Relaxed structures from a DFT study of a free-standing (010) film of 6 cation layers cut from polar orthorhombic (Pca21) ZrO2; polar axis c, with 2 NH3 taken up on each face per 27 Å² cell

They can include metastable forms, forms that only their symmetry keeps from distorting, and reference structures, such as a clean host or a free molecule. Many lattices were held, and may come from another functional. Learned potentials proposed many of the starting structures, and made any amorphous part.

A film (12 H, 4 N, 24 O and 12 Zr atoms), relaxed in r2SCAN+rVV10:
52
Lattice="5.0847 0 0 0 5.2732 0 0 0 32" pbc="T T F"
H 3.381 2.554 7.025
H 0.353 5.223 7.134
H 2.683 3.996 7.462
N 2.839 3.032 7.735
H 0.3 3.674 7.719
H 1.928 2.561 7.827
N 0.275 4.655 7.971
H 3.816 0.082 8.426
O 3.056 0.647 8.762
O 0.459 1.899 8.835
Zr 1.191 0.204 9.756
Zr 3.846 2.424 9.794
O 5.063 3.891 10.741
O 2.524 4.011 10.684
O 2.499 1.384 11.137
O 5.021 1.254 11.206
Zr 1.246 2.81 12.115
Zr 3.752 5.089 12.112
O 3.094 3.323 13.098
O 0.553 4.584 13.103
O 3.101 0.69 13.835
O 0.568 1.956 13.846
Zr 1.239 0.169 14.82
Zr 3.789 2.468 14.827
O 5.061 3.869 15.803
O 2.518 4.043 15.798
O 5.06 1.232 16.202
O 2.519 1.407 16.198
Zr 1.247 2.807 17.174
Zr 3.781 5.106 17.181
O 3.11 3.32 18.155
O 0.559 4.586 18.166
O 3.096 0.692 18.898
O 0.551 1.953 18.902
Zr 1.21 0.186 19.889
Zr 3.789 2.466 19.885
O 2.479 4.023 20.794
O 5.042 3.892 20.863
O 5.066 1.265 21.317
O 2.521 1.385 21.26
Zr 1.303 2.853 22.206
Zr 3.733 5.072 22.245
O 3.002 3.377 23.165
O 0.514 4.63 23.238
H 1.274 5.195 23.575
N 2.818 0.622 24.029
H 4.471 2.716 24.174
H 2.843 1.604 24.28
N 0.297 2.246 24.266
H 0.142 1.281 24.539
H 2.897 0.055 24.867
H 0.839 2.724 24.975

A film (12 H, 4 N, 24 O and 12 Zr atoms), relaxed in r2SCAN+rVV10:
52
Lattice="5.0847 0 0 0 5.2732 0 0 0 31.9" pbc="T T F"
H 1.385 4.909 7.021
H 4.092 3.124 7.074
H 2.455 2.93 7.274
H 4.96 5 7.53
N 3.299 3.325 7.672
N 0.763 4.547 7.739
H 3.191 4.342 7.759
H 0.73 2.87 8.251
O 0.528 2.017 8.738
O 3.056 0.735 8.774
Zr 1.278 0.209 9.658
Zr 3.73 2.359 9.759
O 5.027 3.904 10.632
O 2.483 3.972 10.59
O 5.015 1.258 11.063
O 2.46 1.343 11.164
Zr 1.189 2.822 12.022
Zr 3.758 5.076 12.027
O 3.079 3.32 13.001
O 0.54 4.587 13.014
O 0.551 1.948 13.75
O 3.115 0.67 13.772
Zr 1.233 0.168 14.738
Zr 3.772 2.461 14.732
O 5.05 3.866 15.709
O 2.504 4.036 15.711
O 5.05 1.232 16.114
O 2.504 1.403 16.111
Zr 1.232 2.804 17.085
Zr 3.77 5.102 17.09
O 3.1 3.316 18.064
O 0.547 4.583 18.073
O 3.085 0.687 18.806
O 0.542 1.949 18.813
Zr 1.199 0.182 19.797
Zr 3.777 2.461 19.792
O 2.468 4.017 20.702
O 5.03 3.888 20.769
O 5.055 1.26 21.225
O 2.51 1.379 21.168
Zr 1.292 2.847 22.109
Zr 3.722 5.066 22.156
O 2.991 3.371 23.073
O 0.504 4.624 23.143
H 1.264 5.188 23.483
N 2.806 0.616 23.94
H 4.46 2.709 24.079
H 2.83 1.598 24.19
N 0.287 2.241 24.172
H 0.135 1.278 24.449
H 2.885 0.05 24.779
H 0.829 2.724 24.879

A film (12 H, 4 N, 24 O and 12 Zr atoms), relaxed in r2SCAN+rVV10:
52
Lattice="5.0847 0 0 0 5.2732 0 0 0 31.7" pbc="T T F"
H 3.979 2.825 7.049
H 1.754 4.434 6.99
H 0.101 4.666 7.001
H 2.819 1.063 7.511
N 0.902 4.349 7.531
H 0.802 3.339 7.748
O 3.413 3.275 7.682
H 3.472 5.028 8.212
N 3.048 0.659 8.414
O 0.514 1.851 8.6
Zr 1.179 0.257 9.548
Zr 3.809 2.439 9.542
O 5.057 3.932 10.442
O 2.525 4.011 10.441
O 2.466 1.353 10.892
O 4.988 1.3 10.994
Zr 1.228 2.826 11.855
Zr 3.746 5.089 11.862
O 3.092 3.313 12.839
O 0.55 4.586 12.837
O 3.104 0.683 13.588
O 0.577 1.964 13.598
Zr 1.234 0.174 14.564
Zr 3.783 2.468 14.57
O 5.053 3.873 15.542
O 2.51 4.042 15.539
O 5.053 1.234 15.946
O 2.511 1.405 15.941
Zr 1.238 2.809 16.913
Zr 3.773 5.106 16.921
O 3.103 3.319 17.894
O 0.552 4.586 17.904
O 3.089 0.691 18.637
O 0.544 1.953 18.641
Zr 1.202 0.187 19.627
Zr 3.781 2.466 19.624
O 2.471 4.023 20.531
O 5.033 3.893 20.599
O 2.513 1.386 20.997
O 5.058 1.266 21.054
Zr 1.295 2.853 21.942
Zr 3.725 5.073 21.981
O 2.994 3.378 22.903
O 0.506 4.631 22.972
H 1.266 5.196 23.31
N 2.808 0.622 23.765
H 4.461 2.716 23.907
H 2.832 1.604 24.017
N 0.287 2.247 24.001
H 0.134 1.284 24.276
H 2.886 0.055 24.603
H 0.828 2.728 24.71
